Relaxed point defects in In2O3 (Ia-3)

Each is one defect in a periodic cell, named by the atoms that it adds and removes. Nearby atoms may have rearranged, and its site needn't be the most stable one. Unless it was free, the lattice is the bulk crystal's, which may come from another functional.

Ir in place of one In atom (In31IrO48), loosely relaxed in r2SCAN:
80
Lattice="0 0 -10.1578 0 10.1578 0 10.1578 0 0" pbc="T T T"
In 2.513 2.863 -10.153
In 7.628 2.186 -10.14
O 3.652 1.342 -9.207
O 6.507 3.74 -9.186
O 1.434 6.415 -9.191
O 8.819 8.859 -9.236
O 9.231 1.339 -8.861
O 0.952 3.654 -8.818
O 6.052 6.521 -8.825
O 4.081 8.733 -8.817
O 1.296 9.233 -8.823
O 6.414 0.969 -8.725
O 3.729 4.106 -8.737
O 8.814 6.075 -8.736
In 5.075 2.543 -7.964
In 0.019 7.629 -7.974
In 2.862 0.006 -7.647
In 2.194 5.076 -7.617
In 7.275 5.09 -7.623
In 7.97 10.137 -7.632
In 0.006 2.514 -7.296
In 5.066 7.62 -7.279
O 1.341 0.953 -6.506
O 8.821 4.105 -6.524
O 3.735 6.047 -6.503
O 6.416 9.184 -6.511
O 4.105 1.422 -6.43
O 6.046 3.657 -6.424
O 0.973 6.508 -6.42
O 9.187 8.722 -6.418
O 8.733 1.342 -6.078
O 1.422 3.73 -6.054
O 3.635 8.822 -6.056
O 6.499 6.421 -6.05
In 5.078 0 -5.081
In 10.157 -0.001 -5.081
In 2.542 2.196 -5.084
In 7.619 2.882 -5.093
In 5.078 5.078 -5.081
In 10.156 5.079 -5.082
In 2.536 7.276 -5.07
In 7.613 7.962 -5.078
O 6.52 1.335 -4.107
O 3.656 3.736 -4.113
O 8.734 6.427 -4.109
O 1.423 8.814 -4.084
O 3.74 0.974 -3.652
O 0.969 1.435 -3.745
O 9.183 3.65 -3.743
O 6.42 4.11 -3.659
O 4.109 6.501 -3.739
O 6.05 8.735 -3.733
O 8.814 9.204 -3.656
O 1.334 6.053 -3.638
In 5.089 2.537 -2.884
In 10.149 7.644 -2.866
In 2.185 0.02 -2.531
In 2.881 5.067 -2.54
In 7.961 5.082 -2.546
In 7.293 10.15 -2.516
In 10.136 2.528 -2.189
In 5.081 7.614 -2.198
O 1.342 4.081 -1.427
O 6.426 6.051 -1.425
O 3.741 9.188 -1.438
O 8.857 0.925 -1.342
O 6.074 1.424 -1.345
O 4.104 3.636 -1.337
O 9.204 6.503 -1.345
O 0.923 8.819 -1.301
O 8.721 3.742 -0.972
O 3.649 6.416 -0.976
O 6.503 8.815 -0.955
O 1.338 1.298 -0.928
In 5.077 0 -0.002
Ir 10.156 0.003 -0.003
In 5.078 5.078 -0.003
In 10.156 5.078 -0.003
In 7.643 7.293 -0.009
In 2.527 7.971 -0.023

Ir in place of one In atom (In31IrO48, charge +2, atomic moments summing to 1.9 μB), loosely relaxed in r2SCAN:
80
Lattice="0 0 -10.1578 0 10.1578 0 10.1578 0 0" pbc="T T T"
In 7.594 2.211 -10.151
In 2.544 2.896 -10.125
O 8.842 8.9 -9.312
O 3.671 1.35 -9.208
O 6.514 3.75 -9.184
O 1.417 6.468 -9.187
O 9.313 1.309 -8.905
O 0.95 3.672 -8.81
O 8.805 6.106 -8.754
O 6.044 6.532 -8.832
O 4.047 8.751 -8.809
O 1.248 9.316 -8.849
O 6.465 0.974 -8.741
O 3.733 4.121 -8.725
In 5.085 2.562 -7.954
In 0.005 7.596 -7.948
In 2.895 0.035 -7.615
In 2.205 5.087 -7.598
In 7.272 5.105 -7.616
In 7.946 10.147 -7.598
In 0.034 2.546 -7.264
In 5.051 7.613 -7.276
O 1.349 0.951 -6.491
O 8.828 4.113 -6.534
O 3.732 6.055 -6.494
O 9.182 8.738 -6.464
O 6.406 9.181 -6.518
O 4.12 1.435 -6.425
O 6.054 3.665 -6.427
O 0.975 6.515 -6.411
O 8.751 1.351 -6.112
O 6.491 6.424 -6.057
O 1.434 3.735 -6.039
O 3.624 8.829 -6.048
In 5.078 -0.001 -5.081
In 10.157 -0.001 -5.081
In 2.561 2.207 -5.074
In 7.613 2.884 -5.108
In 5.077 5.078 -5.082
In 10.156 5.079 -5.082
In 2.543 7.273 -5.055
In 7.594 7.95 -5.088
O 6.531 1.328 -4.115
O 3.665 3.733 -4.106
O 8.721 6.422 -4.124
O 1.405 8.806 -4.051
O 9.181 3.642 -3.752
O 0.973 1.42 -3.698
O 6.424 4.102 -3.668
O 4.101 6.491 -3.736
O 6.035 8.722 -3.738
O 8.806 9.206 -3.672
O 3.75 0.976 -3.645
O 1.327 6.045 -3.628
In 5.104 2.544 -2.887
In 10.121 7.612 -2.898
In 2.21 0.011 -2.565
In 7.95 5.071 -2.565
In 2.884 5.052 -2.547
In 7.26 10.121 -2.548
In 10.15 2.561 -2.215
In 5.07 7.595 -2.21
O 6.108 1.406 -1.354
O 1.35 4.05 -1.408
O 6.422 6.036 -1.438
O 9.205 6.486 -1.353
O 3.69 9.183 -1.421
O 8.906 0.842 -1.315
O 4.111 3.625 -1.331
O 0.843 8.849 -1.256
O 8.738 3.69 -0.977
O 3.642 6.407 -0.979
O 6.484 8.807 -0.954
O 1.313 1.256 -0.85
In 5.077 0 -0.003
Ir 10.155 0.001 -0.002
In 5.078 5.078 -0.003
In 10.156 5.078 -0.002
In 7.611 7.261 -0.038
In 2.562 7.945 -0.012

Ir in place of one In atom (In31IrO48, charge +4, atomic moments summing to 3.7 μB), loosely relaxed in r2SCAN:
80
Lattice="0 0 -10.1578 0 10.1578 0 10.1578 0 0" pbc="T T T"
In 7.585 2.219 -10.155
In 2.553 2.908 -10.113
O 8.854 8.922 -9.361
O 3.68 1.357 -9.205
O 6.514 3.752 -9.177
O 1.412 6.488 -9.182
O 9.356 1.304 -8.925
O 1.233 9.358 -8.856
O 0.954 3.682 -8.802
O 8.803 6.12 -8.763
O 6.042 6.533 -8.834
O 4.037 8.76 -8.807
O 6.486 0.978 -8.746
O 3.736 4.132 -8.72
In 5.088 2.569 -7.949
In 0.004 7.586 -7.94
In 2.907 0.047 -7.606
In 2.21 5.089 -7.591
In 7.28 5.112 -7.619
In 7.937 10.153 -7.589
In 0.045 2.554 -7.253
In 5.044 7.616 -7.284
O 1.357 0.955 -6.479
O 8.831 4.115 -6.536
O 3.732 6.059 -6.484
O 9.178 8.744 -6.491
O 6.404 9.174 -6.518
O 4.131 1.44 -6.423
O 6.059 3.676 -6.427
O 0.983 6.515 -6.408
O 8.76 1.353 -6.122
O 6.48 6.424 -6.062
O 1.438 3.737 -6.027
O 3.623 8.832 -6.046
In 5.077 0 -5.081
In 10.157 -0.001 -5.082
In 2.568 2.211 -5.071
In 7.616 2.876 -5.114
In 5.078 5.078 -5.082
In 10.156 5.079 -5.082
In 7.587 7.946 -5.092
In 2.54 7.281 -5.048
O 6.532 1.326 -4.117
O 3.675 3.733 -4.101
O 8.717 6.42 -4.136
O 1.395 8.804 -4.04
O 9.173 3.643 -3.755
O 0.977 1.413 -3.672
O 6.423 4.098 -3.679
O 4.096 6.481 -3.736
O 6.024 8.717 -3.74
O 8.798 9.202 -3.685
O 3.751 0.984 -3.645
O 1.324 6.043 -3.627
In 5.111 2.541 -2.879
In 10.11 7.603 -2.91
In 2.218 0.005 -2.574
In 7.945 5.068 -2.572
In 7.248 10.111 -2.557
In 2.875 5.045 -2.544
In 10.151 2.571 -2.222
In 5.068 7.588 -2.214
O 6.119 1.397 -1.355
O 1.352 4.038 -1.399
O 6.419 6.025 -1.443
O 9.201 6.475 -1.361
O 3.669 9.179 -1.417
O 8.922 0.798 -1.307
O 4.113 3.624 -1.329
O 0.799 8.853 -1.237
O 8.743 3.669 -0.981
O 3.642 6.405 -0.987
O 6.475 8.8 -0.958
O 1.302 1.235 -0.802
Ir -0.001 0 -0.002
In 5.077 0 -0.003
In 5.078 5.078 -0.003
In 10.157 5.079 -0.002
In 7.602 7.25 -0.049
In 2.571 7.938 -0.008

Ir in place of one In atom (In31IrO48, charge +1, atomic moments summing to 1 μB), relaxed in r2SCAN:
80
Lattice="0 0 -10.1578 0 10.1578 0 10.1578 0 0" pbc="T T T"
In 7.609 2.2 -10.132
In 2.524 2.885 -10.135
O 8.82 8.916 -9.296
O 3.651 1.351 -9.209
O 6.509 3.754 -9.184
O 1.419 6.449 -9.185
O 9.242 1.346 -8.863
O 1.286 9.286 -8.865
O 0.948 3.67 -8.814
O 6.046 6.534 -8.831
O 4.057 8.746 -8.814
O 6.413 0.979 -8.727
O 3.728 4.119 -8.731
O 8.807 6.108 -8.745
In 5.073 2.559 -7.957
In 0.016 7.621 -7.968
In 2.878 0.025 -7.629
In 7.953 0.007 -7.62
In 2.195 5.086 -7.607
In 7.27 5.104 -7.62
In 0.01 2.533 -7.282
In 5.057 7.624 -7.28
O 1.341 0.956 -6.494
O 8.819 4.115 -6.529
O 3.731 6.055 -6.501
O 9.187 8.737 -6.462
O 6.414 9.189 -6.516
O 4.105 1.434 -6.425
O 6.046 3.666 -6.425
O 0.97 6.517 -6.417
O 8.738 1.351 -6.079
O 6.492 6.428 -6.056
O 3.631 8.829 -6.054
O 1.422 3.734 -6.047
In 5.074 0.003 -5.082
In 10.153 0.003 -5.081
In 2.543 2.203 -5.073
In 7.61 2.888 -5.099
In 5.074 5.082 -5.082
In 10.153 5.083 -5.083
In 2.539 7.277 -5.065
In 7.605 7.961 -5.09
O 6.519 1.335 -4.11
O 3.657 3.736 -4.109
O 8.727 6.43 -4.117
O 1.411 8.813 -4.084
O 0.962 1.427 -3.701
O 9.179 3.648 -3.747
O 6.417 4.109 -3.663
O 4.102 6.498 -3.739
O 6.043 8.73 -3.739
O 8.807 9.208 -3.669
O 3.735 0.976 -3.648
O 1.33 6.049 -3.635
In 5.092 2.541 -2.884
In 10.139 7.632 -2.881
In 7.954 5.078 -2.557
In 2.196 -0.001 -2.544
In 2.879 5.06 -2.544
In 7.271 10.139 -2.535
In 10.134 2.544 -2.196
In 5.076 7.606 -2.207
O 6.093 1.418 -1.35
O 1.342 4.056 -1.418
O 6.421 6.045 -1.433
O 3.736 9.185 -1.437
O 8.863 0.878 -1.298
O 4.102 3.63 -1.332
O 9.2 6.493 -1.35
O 0.908 8.819 -1.3
O 8.731 3.715 -0.979
O 3.641 6.41 -0.979
O 6.498 8.813 -0.955
O 1.329 1.247 -0.867
In 5.074 0.004 -0.004
Ir 10.153 0.004 -0.002
In 5.074 5.082 -0.003
In 10.153 5.082 -0.002
In 7.625 7.279 -0.028
In 2.539 7.965 -0.031

Ir in place of one In atom (In31IrO48, charge +3, atomic moments summing to 2.8 μB), loosely relaxed in r2SCAN:
80
Lattice="0 0 -10.1578 0 10.1578 0 10.1578 0 0" pbc="T T T"
In 2.561 2.915 -10.114
O 8.854 8.92 -9.357
O 3.677 1.354 -9.21
O 6.515 3.753 -9.185
O 1.409 6.489 -9.181
O 9.353 1.303 -8.923
O 1.235 9.355 -8.857
O 0.95 3.679 -8.806
O 8.801 6.118 -8.763
O 6.039 6.535 -8.834
O 4.039 8.761 -8.805
O 6.487 0.979 -8.749
O 3.735 4.13 -8.718
In 5.087 2.575 -7.948
In 0 7.581 -7.937
In 2.913 0.045 -7.599
In 2.211 5.089 -7.585
In 7.269 5.11 -7.613
In 7.933 10.157 -7.582
In 5.046 7.61 -7.274
In 0.044 2.561 -7.247
O 1.353 0.951 -6.482
O 8.83 4.117 -6.538
O 3.73 6.058 -6.49
O 9.178 8.747 -6.491
O 6.402 9.182 -6.519
O 4.128 1.441 -6.424
O 6.057 3.67 -6.429
O 0.974 6.516 -6.407
O 8.76 1.355 -6.12
O 6.486 6.426 -6.061
O 1.44 3.736 -6.03
O 3.621 8.831 -6.043
In 5.077 0 -5.081
In 10.157 -0.001 -5.081
In 2.573 2.213 -5.071
In 7.61 2.886 -5.113
In 5.077 5.078 -5.082
In 10.156 5.079 -5.082
In 7.581 7.945 -5.091
In 2.546 7.27 -5.05
O 6.534 1.326 -4.12
O 3.669 3.731 -4.102
O 8.715 6.422 -4.132
O 1.396 8.802 -4.042
O 9.181 3.641 -3.756
O 0.978 1.411 -3.672
O 6.425 4.099 -3.673
O 4.098 6.487 -3.734
O 6.027 8.716 -3.739
O 8.802 9.206 -3.681
O 3.753 0.975 -3.643
O 1.325 6.04 -3.625
In 5.109 2.547 -2.889
In 10.111 7.596 -2.916
In 2.222 0 -2.58
In 2.886 5.047 -2.55
In 7.944 5.069 -2.578
In 7.243 10.112 -2.564
In 10.156 2.576 -2.226
In 5.068 7.582 -2.215
O 6.117 1.396 -1.358
O 1.354 4.039 -1.4
O 6.42 6.027 -1.445
O 9.205 6.478 -1.357
O 3.668 9.179 -1.413
O 8.92 0.802 -1.305
O 4.116 3.622 -1.329
O 0.802 8.854 -1.239
O 8.746 3.668 -0.981
O 3.64 6.403 -0.978
O 6.478 8.803 -0.954
O 1.301 1.237 -0.805
Ir -0.001 -0.001 -0.003
In 5.078 0 -0.003
In 7.58 2.223 -0.001
In 5.078 5.078 -0.003
In 10.156 5.079 -0.002
In 7.594 7.243 -0.048
In 2.576 7.934 -0.003

Ir in place of one In atom (In31IrO48, charge +3, atomic moments summing to 2.8 μB), relaxed in HSE06:
80
Lattice="0 0 -10.1578 0 10.1578 0 10.1578 0 0" pbc="T T T"
In 2.573 7.94 -10.155
In 2.558 2.909 -10.113
O 8.865 8.935 -9.377
O 3.685 1.357 -9.207
O 6.511 3.747 -9.187
O 1.403 6.499 -9.179
O 9.373 1.292 -8.938
O 1.222 9.374 -8.868
O 6.497 0.981 -8.757
O 0.953 3.686 -8.802
O 8.796 6.123 -8.769
O 6.043 6.528 -8.833
O 4.033 8.766 -8.8
O 3.731 4.126 -8.724
In 5.089 2.573 -7.949
In 10.15 7.583 -7.943
In 2.908 0.047 -7.601
In 7.939 0.006 -7.586
In 2.21 5.09 -7.587
In 7.272 5.104 -7.615
In 0.047 2.559 -7.251
In 5.051 7.613 -7.276
O 1.356 0.953 -6.474
O 8.83 4.114 -6.531
O 3.731 6.063 -6.491
O 9.175 8.754 -6.501
O 6.409 9.184 -6.515
O 4.125 1.436 -6.429
O 6.061 3.669 -6.429
O 0.972 6.512 -6.413
O 8.765 1.36 -6.126
O 6.487 6.425 -6.066
O 1.435 3.731 -6.034
O 3.628 8.831 -6.046
In 5.077 0 -5.082
In 10.157 -0.001 -5.082
In 2.572 2.211 -5.07
In 7.611 2.885 -5.107
In 5.078 5.078 -5.082
In 10.157 5.079 -5.082
In 2.543 7.273 -5.055
In 7.583 7.946 -5.093
O 6.527 1.326 -4.116
O 3.668 3.731 -4.097
O 8.72 6.426 -4.129
O 1.39 8.797 -4.036
O 0.98 1.403 -3.661
O 9.183 3.645 -3.75
O 6.424 4.094 -3.672
O 4.094 6.488 -3.734
O 6.03 8.721 -3.734
O 8.799 9.204 -3.689
O 3.746 0.974 -3.648
O 1.326 6.044 -3.632
In 5.104 2.544 -2.887
In 10.109 7.598 -2.912
In 7.945 5.067 -2.576
In 7.247 10.11 -2.562
In 2.216 10.151 -2.577
In 2.884 5.052 -2.548
In 0.005 2.574 -2.22
In 5.066 7.584 -2.214
O 6.123 1.391 -1.363
O 1.359 4.034 -1.394
O 6.425 6.031 -1.439
O 9.203 6.471 -1.36
O 3.658 9.176 -1.406
O 8.934 0.783 -1.295
O 4.113 3.629 -1.329
O 0.782 8.866 -1.225
O 8.753 3.658 -0.984
O 3.645 6.41 -0.976
O 6.471 8.8 -0.956
O 1.29 1.222 -0.786
In 7.597 7.248 -0.05
In 5.077 0 -0.003
Ir 10.157 0 -0.002
In 7.582 2.217 -0.008
In 5.078 5.079 -0.003
In 10.157 5.078 -0.002

Ir in place of one In atom (In31IrO48, charge +2, atomic moments summing to 1.9 μB), loosely relaxed in HSE06:
80
Lattice="0 0 -10.1578 0 10.1578 0 10.1578 0 0" pbc="T T T"
In 7.602 2.202 -10.157
In 2.542 2.889 -10.126
O 8.845 8.91 -9.327
O 3.679 1.352 -9.204
O 6.512 3.742 -9.187
O 1.41 6.477 -9.184
O 9.33 1.299 -8.916
O 1.235 9.335 -8.855
O 0.954 3.679 -8.807
O 8.801 6.11 -8.758
O 6.045 6.525 -8.83
O 4.04 8.756 -8.805
O 6.472 0.978 -8.748
O 3.729 4.117 -8.731
In 5.087 2.561 -7.954
In 10.153 7.605 -7.958
In 2.891 0.037 -7.617
In 2.204 5.089 -7.6
In 7.272 5.1 -7.618
In 7.956 10.151 -7.608
In 0.035 2.544 -7.27
In 5.056 7.616 -7.277
O 1.352 0.955 -6.484
O 8.827 4.109 -6.528
O 3.731 6.059 -6.495
O 9.179 8.743 -6.469
O 6.414 9.184 -6.515
O 4.117 1.43 -6.429
O 6.058 3.665 -6.427
O 0.971 6.513 -6.42
O 8.755 1.355 -6.118
O 6.491 6.424 -6.061
O 3.63 8.828 -6.051
O 1.429 3.731 -6.044
In 5.077 0 -5.082
In 10.157 -0.001 -5.082
In 2.56 2.206 -5.073
In 7.615 2.882 -5.103
In 5.077 5.078 -5.082
In 10.157 5.079 -5.082
In 2.539 7.274 -5.06
In 7.595 7.951 -5.09
O 6.526 1.329 -4.112
O 3.664 3.733 -4.101
O 8.726 6.426 -4.119
O 1.401 8.802 -4.045
O 0.976 1.413 -3.694
O 9.184 3.644 -3.744
O 6.424 4.097 -3.668
O 4.097 6.492 -3.736
O 6.039 8.727 -3.734
O 8.804 9.202 -3.678
O 3.741 0.973 -3.647
O 1.329 6.047 -3.635
In 5.099 2.541 -2.886
In 10.121 7.613 -2.893
In 2.199 0.006 -2.555
In 7.951 5.068 -2.563
In 2.883 5.057 -2.545
In 7.265 10.121 -2.546
In 0.002 2.552 -2.205
In 5.068 7.596 -2.209
O 6.115 1.402 -1.358
O 1.355 4.047 -1.404
O 6.426 6.041 -1.432
O 9.2 6.478 -1.355
O 3.684 9.18 -1.415
O 8.922 0.823 -1.307
O 4.11 3.632 -1.333
O 0.825 8.857 -1.247
O 8.745 3.681 -0.979
O 3.644 6.415 -0.976
O 6.477 8.805 -0.959
O 1.311 1.248 -0.836
Ir 0.001 -0.001 -0.002
In 5.077 0 -0.002
In 5.077 5.079 -0.003
In 10.157 5.079 -0.002
In 7.613 7.268 -0.037
In 2.553 7.956 -0.007

Ir in place of one In atom (In31IrO48, charge +1, atomic moments summing to 1 μB), relaxed in HSE06:
80
Lattice="0 0 -10.1578 0 10.1578 0 10.1578 0 0" pbc="T T T"
In 7.617 2.192 -10.139
In 2.525 2.88 -10.136
O 8.825 8.923 -9.302
O 3.657 1.352 -9.205
O 6.508 3.747 -9.187
O 1.411 6.455 -9.183
O 9.25 1.344 -8.868
O 1.278 9.293 -8.867
O 0.953 3.675 -8.813
O 8.802 6.111 -8.751
O 6.048 6.527 -8.829
O 4.053 8.751 -8.81
O 6.422 0.981 -8.734
O 3.725 4.115 -8.735
In 5.076 2.556 -7.959
In 0.008 7.624 -7.973
In 2.875 0.026 -7.63
In 7.963 0.01 -7.624
In 2.195 5.088 -7.608
In 7.269 5.101 -7.62
In 0.01 2.533 -7.285
In 5.061 7.625 -7.28
O 1.343 0.959 -6.491
O 8.817 4.114 -6.523
O 3.731 6.058 -6.501
O 9.186 8.743 -6.466
O 6.421 9.192 -6.514
O 4.102 1.429 -6.429
O 6.049 3.666 -6.426
O 0.969 6.514 -6.423
O 8.743 1.355 -6.082
O 1.418 3.73 -6.05
O 6.492 6.43 -6.058
O 3.637 8.827 -6.056
In 5.074 0.003 -5.082
In 10.153 0.004 -5.082
In 2.542 2.201 -5.072
In 7.611 2.888 -5.095
In 5.074 5.082 -5.082
In 10.153 5.082 -5.082
In 2.538 7.276 -5.069
In 7.607 7.963 -5.091
O 6.512 1.337 -4.108
O 3.657 3.735 -4.106
O 8.731 6.434 -4.114
O 1.406 8.809 -4.082
O 0.963 1.422 -3.697
O 9.18 3.65 -3.74
O 6.418 4.106 -3.663
O 4.1 6.498 -3.737
O 6.046 8.735 -3.735
O 8.806 9.206 -3.673
O 3.727 0.973 -3.649
O 1.332 6.05 -3.64
In 5.088 2.539 -2.884
In 10.139 7.631 -2.879
In 7.954 5.077 -2.555
In 2.879 5.063 -2.544
In 7.274 10.139 -2.535
In 2.185 10.154 -2.538
In 10.141 2.54 -2.19
In 5.073 7.609 -2.205
O 6.095 1.413 -1.354
O 1.347 4.053 -1.412
O 6.424 6.05 -1.428
O 9.196 6.49 -1.351
O 3.727 9.184 -1.429
O 8.87 0.871 -1.296
O 4.101 3.637 -1.335
O 0.9 8.819 -1.296
O 8.738 3.71 -0.981
O 3.641 6.417 -0.977
O 6.493 8.812 -0.959
O 1.324 1.242 -0.86
In 5.074 0.003 -0.003
Ir 10.154 0.002 -0.004
In 5.074 5.082 -0.003
In 10.153 5.082 -0.003
In 7.624 7.285 -0.027
In 2.532 7.972 -0.025

Ir in place of one In atom (In31IrO48), loosely relaxed in HSE06:
80
Lattice="0 0 -10.1578 0 10.1578 0 10.1578 0 0" pbc="T T T"
In 2.515 2.86 -10.155
In 7.634 2.179 -10.147
O 3.657 1.342 -9.202
O 6.506 3.734 -9.189
O 1.426 6.42 -9.189
O 8.81 8.86 -9.233
O 9.23 1.345 -8.864
O 0.957 3.658 -8.818
O 6.052 6.514 -8.822
O 4.08 8.739 -8.813
O 1.297 9.23 -8.814
O 6.42 0.971 -8.733
O 3.727 4.102 -8.741
O 8.809 6.076 -8.742
In 5.078 2.541 -7.965
In 0.011 7.635 -7.981
In 2.86 0.005 -7.644
In 2.194 5.078 -7.619
In 7.274 5.087 -7.623
In 7.977 10.145 -7.637
In 0.004 2.516 -7.3
In 5.069 7.621 -7.278
O 1.342 0.958 -6.502
O 8.818 4.104 -6.517
O 3.734 6.049 -6.502
O 6.423 9.186 -6.51
O 4.101 1.419 -6.432
O 6.048 3.658 -6.425
O 0.97 6.507 -6.427
O 9.185 8.73 -6.423
O 8.738 1.347 -6.078
O 1.418 3.728 -6.059
O 6.499 6.422 -6.052
O 3.642 8.819 -6.056
In 5.077 0 -5.081
In 10.156 0 -5.082
In 2.54 2.194 -5.081
In 7.62 2.882 -5.089
In 5.078 5.079 -5.081
In 10.157 5.078 -5.082
In 2.536 7.275 -5.073
In 7.615 7.963 -5.081
O 6.513 1.338 -4.107
O 3.657 3.735 -4.11
O 8.737 6.429 -4.105
O 1.417 8.81 -4.085
O 3.733 0.971 -3.653
O 0.97 1.427 -3.74
O 9.185 3.651 -3.737
O 6.422 4.108 -3.66
O 4.107 6.5 -3.737
O 6.054 8.738 -3.73
O 8.814 9.199 -3.66
O 1.337 6.053 -3.646
In 5.086 2.536 -2.885
In 10.151 7.641 -2.863
In 2.178 0.012 -2.525
In 2.881 5.071 -2.539
In 7.962 5.078 -2.544
In 7.297 10.153 -2.518
In 10.144 2.523 -2.182
In 5.077 7.617 -2.197
O 1.346 4.082 -1.421
O 6.428 6.056 -1.422
O 3.736 9.186 -1.43
O 8.86 0.927 -1.347
O 6.075 1.418 -1.349
O 4.103 3.643 -1.341
O 9.198 6.499 -1.346
O 0.926 8.811 -1.301
O 8.729 3.737 -0.974
O 3.649 6.424 -0.974
O 6.499 8.815 -0.961
O 1.343 1.297 -0.929
In 5.077 0 -0.002
In 5.077 5.079 -0.003
In 10.157 5.079 -0.003
In 7.64 7.297 -0.008
In 2.521 7.979 -0.015
Ir -0.001 10.154 -0.002

Ir in place of one In atom (In31IrO48, charge +4, atomic moments summing to 3.7 μB), loosely relaxed in HSE06:
80
Lattice="0 0 -10.1578 0 10.1578 0 10.1578 0 0" pbc="T T T"
In 5.085 5.085 -10.15
In 10.149 5.076 -10.153
In 5.083 10.151 -10.151
In 7.601 2.211 -10.141
In 2.548 2.895 -10.109
O 8.866 8.926 -9.394
O 3.698 1.358 -9.21
O 6.503 3.738 -9.178
O 1.407 6.507 -9.191
O 9.377 1.293 -8.936
O 1.228 9.387 -8.875
O 6.504 0.967 -8.75
O 0.95 3.698 -8.794
O 8.797 6.124 -8.769
O 6.041 6.524 -8.823
O 4.027 8.758 -8.799
O 3.722 4.125 -8.744
In 5.084 2.571 -7.956
In 0 7.576 -7.947
In 2.904 0.033 -7.611
In 2.21 5.09 -7.596
In 7.277 5.098 -7.627
In 7.942 10.152 -7.586
In 0.027 2.56 -7.263
In 5.054 7.617 -7.274
O 1.34 0.93 -6.489
O 8.821 4.112 -6.53
O 3.739 6.051 -6.48
O 9.182 8.748 -6.515
O 6.411 9.174 -6.5
O 4.11 1.431 -6.435
O 6.051 3.667 -6.425
O 0.985 6.499 -6.415
O 8.761 1.354 -6.129
O 6.502 6.43 -6.068
O 1.434 3.722 -6.036
O 3.636 8.832 -6.02
In 5.087 0.024 -5.093
In 2.508 2.17 -5.131
In 7.62 2.877 -5.115
In 5.144 5.099 -5.113
In 10.15 5.08 -5.086
In 2.542 7.262 -5.057
In 7.588 7.953 -5.091
In 10.146 10.141 -5.088
O 6.527 1.327 -4.104
O 3.639 3.723 -4.103
O 8.725 6.435 -4.127
O 1.405 8.802 -4.03
O 9.174 3.651 -3.751
O 0.963 1.396 -3.669
O 6.422 4.095 -3.674
O 4.109 6.386 -3.734
O 5.99 8.73 -3.728
O 8.784 9.198 -3.702
O 3.738 1.131 -3.641
O 1.34 6.04 -3.632
In 10.115 7.6 -2.91
In 5.19 2.561 -2.822
In 2.198 0.021 -2.569
In 7.96 5.073 -2.574
In 7.254 10.097 -2.551
In 2.845 5.09 -2.473
In 10.151 2.571 -2.221
In 5.077 7.574 -2.209
O 4.11 3.654 -1.357
O 1.353 4.025 -1.383
O 6.433 6.025 -1.433
O 9.209 6.459 -1.365
O 3.655 9.206 -1.431
O 8.93 0.766 -1.3
O 6.146 1.386 -1.342
O 0.779 8.866 -1.237
O 8.752 3.649 -0.979
O 3.659 6.44 -0.979
O 6.456 8.788 -0.957
O 1.286 1.234 -0.784
In 7.602 7.247 -0.046
In 2.561 7.965 -0.007
Ir 10.152 10.155 -0.006
